Relaxed point defects in Zr3Mo4Si2Ge2 (Immm)

Each is one defect in a periodic cell, named by the atoms that it adds and removes. Nearby atoms may have rearranged, and its site needn't be the most stable one. Unless it was free, the lattice is the bulk crystal's, which may come from another functional.

One Zr vacancy (Ge10Mo20Si10Zr14), relaxed in r2SCAN:
54
Lattice="5.3078 -3.8276 -6.9342 0 0 -13.8684 12.3848 3.8276 -6.9342" pbc="T T T"
Si 15.917 0.033 -24.537
Mo 17.655 -0.008 -22.495
Zr 14.144 0.057 -22.449
Ge 8.83 -1.563 -20.783
Ge 12.439 -1.505 -20.784
Ge 12.34 1.561 -20.816
Zr 7.077 -0.003 -19.169
Zr 10.626 -0.042 -19.124
Zr 14.159 0.117 -19.144
Mo 5.341 -2.312 -18.359
Mo 8.761 -2.323 -18.331
Mo 8.847 2.276 -18.335
Mo 12.296 2.275 -18.348
Si 5.321 0.015 -17.104
Si 8.828 -0.049 -17.057
Si 12.52 0.126 -16.949
Si 15.768 0.203 -16.942
Mo 3.626 -1.563 -16.307
Mo 7.021 -1.611 -16.325
Mo 10.669 -1.499 -16.298
Mo 7.097 1.512 -16.284
Mo 10.582 1.554 -16.337
Ge 14.057 2.286 -14.006
Ge 7.01 -2.387 -13.908
Ge 3.628 -2.327 -13.915
Zr 1.79 -0.046 -13.899
Zr 8.822 -0.026 -13.909
Ge 10.636 2.335 -13.909
Zr 15.913 0.034 -13.77
Zr 5.336 0.073 -13.761
Zr 12.328 -0.087 -13.725
Zr 12.369 3.788 -12.237
Mo 7.056 -1.55 -11.455
Mo 10.609 -1.555 -11.455
Mo 3.611 -1.504 -11.468
Mo 14.112 1.522 -11.481
Mo 7.133 1.577 -11.398
Mo 10.617 1.58 -11.404
Si 8.856 -0.036 -10.698
Si 12.364 -0.012 -10.66
Si 5.33 0.063 -10.667
Si 1.708 -0.142 -10.616
Mo 5.395 -2.274 -9.443
Mo 8.839 -2.325 -9.377
Mo 8.86 2.26 -9.397
Mo 12.275 2.326 -9.408
Zr 3.509 -0.103 -8.587
Zr 7.105 -0.009 -8.574
Zr 10.605 -0.048 -8.56
Ge 5.326 -1.574 -6.959
Ge 5.264 1.475 -6.967
Ge 8.873 1.553 -6.929
Zr 3.52 -0.067 -5.322
Si 1.785 -0.061 -3.218

One Mo vacancy (Ge10Mo19Si10Zr15), relaxed in r2SCAN:
54
Lattice="5.3078 -3.8276 -6.9342 0 0 -13.8684 12.3848 3.8276 -6.9342" pbc="T T T"
Si 16.069 0.201 -24.679
Zr 14.168 -0.013 -22.471
Ge 8.853 -1.569 -20.764
Ge 12.392 -1.553 -20.804
Ge 12.394 1.573 -20.795
Zr 10.645 -0.009 -19.166
Zr 14.151 -0.03 -19.178
Zr 7.069 -0.056 -19.132
Mo 8.927 2.341 -18.351
Mo 8.927 -2.268 -18.285
Mo 12.384 2.279 -18.334
Si 15.906 0.003 -17.079
Si 8.885 0.059 -17.062
Si 5.309 -0.074 -17.017
Si 12.395 -0.025 -17.048
Mo 10.663 1.604 -16.358
Mo 14.144 1.581 -16.354
Mo 3.472 -1.52 -16.29
Mo 7.17 -1.511 -16.279
Mo 10.618 -1.544 -16.292
Mo 7.063 1.535 -16.302
Zr 5.306 -3.691 -15.533
Zr 1.774 0.012 -13.996
Zr 15.875 -0.005 -13.994
Zr 5.332 -0.023 -13.857
Zr 8.88 0.034 -13.931
Ge 10.663 2.315 -13.893
Ge 14.111 2.283 -13.87
Ge 3.509 -2.257 -13.842
Ge 7.13 -2.289 -13.837
Zr 12.364 -0.044 -13.833
Zr 5.293 -3.782 -12.22
Mo 7.123 -1.552 -11.405
Mo 10.6 -1.611 -11.402
Mo 3.44 -1.484 -11.391
Mo 7.088 1.515 -11.42
Mo 10.628 1.527 -11.449
Mo 14.06 1.536 -11.408
Si 1.614 0.202 -10.794
Si 12.356 -0.047 -10.664
Si 5.33 -0.043 -10.636
Si 8.872 -0.004 -10.644
Mo 8.857 -2.297 -9.354
Mo 8.85 2.279 -9.36
Mo 12.361 2.276 -9.392
Mo 5.279 -2.298 -9.345
Zr 3.523 -0.038 -8.567
Zr 10.62 0.003 -8.557
Zr 7.082 -0.039 -8.538
Ge 5.295 -1.569 -6.858
Ge 5.288 1.496 -6.921
Ge 8.839 1.508 -6.899
Zr 3.544 -0.089 -5.27
Si 1.741 0.014 -3.188

One Ge vacancy (Ge9Mo20Si10Zr15), relaxed in r2SCAN:
54
Lattice="5.3078 -3.8276 -6.9342 0 0 -13.8684 12.3848 3.8276 -6.9342" pbc="T T T"
Si 15.937 -0.008 -24.56
Zr 14.162 -0.01 -22.451
Ge 8.746 -1.564 -20.803
Ge 12.373 -1.534 -20.803
Ge 12.38 1.496 -20.803
Zr 7.016 0.003 -19.174
Zr 10.591 -0.009 -19.168
Zr 14.162 -0.01 -19.154
Mo 5.301 -2.279 -18.425
Mo 8.823 -2.296 -18.372
Mo 8.832 2.278 -18.364
Mo 12.382 2.266 -18.373
Si 5.292 0.001 -17.078
Si 8.819 -0.004 -17.09
Si 12.385 -0.002 -17.081
Si 15.937 -0.008 -17.045
Mo 3.554 -1.556 -16.328
Mo 7.05 -1.553 -16.325
Mo 10.605 -1.515 -16.325
Mo 7.058 1.533 -16.308
Mo 10.609 1.531 -16.317
Mo 14.165 1.532 -16.311
Ge 3.555 -2.301 -13.868
Ge 7.079 -2.275 -13.868
Zr 1.747 -0.066 -13.868
Zr 15.935 -0.066 -13.868
Zr 5.291 0.018 -13.868
Zr 8.85 0.015 -13.868
Zr 12.373 0.004 -13.868
Ge 10.628 2.295 -13.868
Ge 14.233 2.259 -13.868
Mo 3.554 -1.556 -11.409
Mo 7.05 -1.553 -11.412
Mo 10.605 -1.515 -11.412
Mo 7.058 1.533 -11.429
Mo 10.609 1.531 -11.42
Mo 14.165 1.532 -11.426
Si 1.755 -0.007 -10.686
Si 5.292 0.001 -10.659
Si 12.385 -0.002 -10.656
Si 8.819 -0.004 -10.646
Mo 8.823 -2.296 -9.365
Mo 8.832 2.278 -9.373
Mo 12.382 2.266 -9.364
Mo 5.301 -2.279 -9.312
Zr 0.011 -0.004 -8.585
Zr 3.561 0.013 -8.574
Zr 7.016 0.003 -8.563
Zr 10.591 -0.009 -8.569
Ge 5.292 1.535 -6.934
Ge 8.808 1.53 -6.934
Zr 0.011 -0.004 -5.284
Zr 3.561 0.013 -5.295
Si 1.755 -0.007 -3.183

One Si vacancy (Ge10Mo20Si9Zr15), relaxed in r2SCAN:
54
Lattice="5.3078 -3.8276 -6.9342 0 0 -13.8684 12.3848 3.8276 -6.9342" pbc="T T T"
Si 15.98 0.144 -24.613
Zr 14.165 0.016 -22.442
Ge 8.851 -1.571 -20.789
Ge 12.38 -1.56 -20.805
Ge 12.38 1.571 -20.789
Zr 7.107 0.028 -19.178
Zr 10.616 0 -19.192
Zr 14.124 -0.028 -19.178
Mo 5.884 -2.607 -18.304
Mo 8.703 -2.394 -18.333
Mo 8.909 2.319 -18.343
Mo 12.528 2.394 -18.333
Si 5.343 -0.087 -17.068
Si 8.89 0.003 -17.067
Si 12.341 -0.003 -17.067
Si 15.888 0.087 -17.068
Mo 7.166 -1.553 -16.297
Mo 10.614 -1.605 -16.342
Mo 3.542 -1.537 -16.313
Mo 7.073 1.514 -16.308
Mo 10.617 1.605 -16.342
Mo 14.066 1.553 -16.297
Zr 5.292 -3.746 -15.521
Zr 1.769 0 -14.155
Zr 5.336 -0.004 -13.896
Zr 8.866 0.029 -13.897
Zr 12.365 -0.029 -13.897
Zr 15.895 0.004 -13.896
Ge 10.642 2.307 -13.871
Ge 7.117 -2.303 -13.831
Ge 3.509 -2.199 -13.8
Ge 14.114 2.303 -13.831
Zr 5.275 -3.701 -12.214
Mo 10.576 -1.57 -11.418
Mo 7.219 -1.535 -11.413
Mo 2.962 -1.22 -11.37
Mo 7.014 1.509 -11.409
Mo 14.012 1.535 -11.413
Mo 10.656 1.57 -11.418
Si 5.251 -0.144 -10.744
Si 12.353 -0.062 -10.641
Si 8.878 0.062 -10.641
Mo 5.305 -2.29 -9.379
Mo 8.893 -2.293 -9.409
Mo 8.85 2.314 -9.373
Mo 12.338 2.293 -9.409
Zr 3.554 -0.082 -8.586
Zr 7.066 -0.016 -8.574
Zr 10.616 0 -8.542
Ge 5.337 -1.628 -6.866
Ge 5.281 1.521 -6.937
Ge 8.851 1.56 -6.936
Zr 3.571 -0.127 -5.28
Si 1.769 0 -3.222
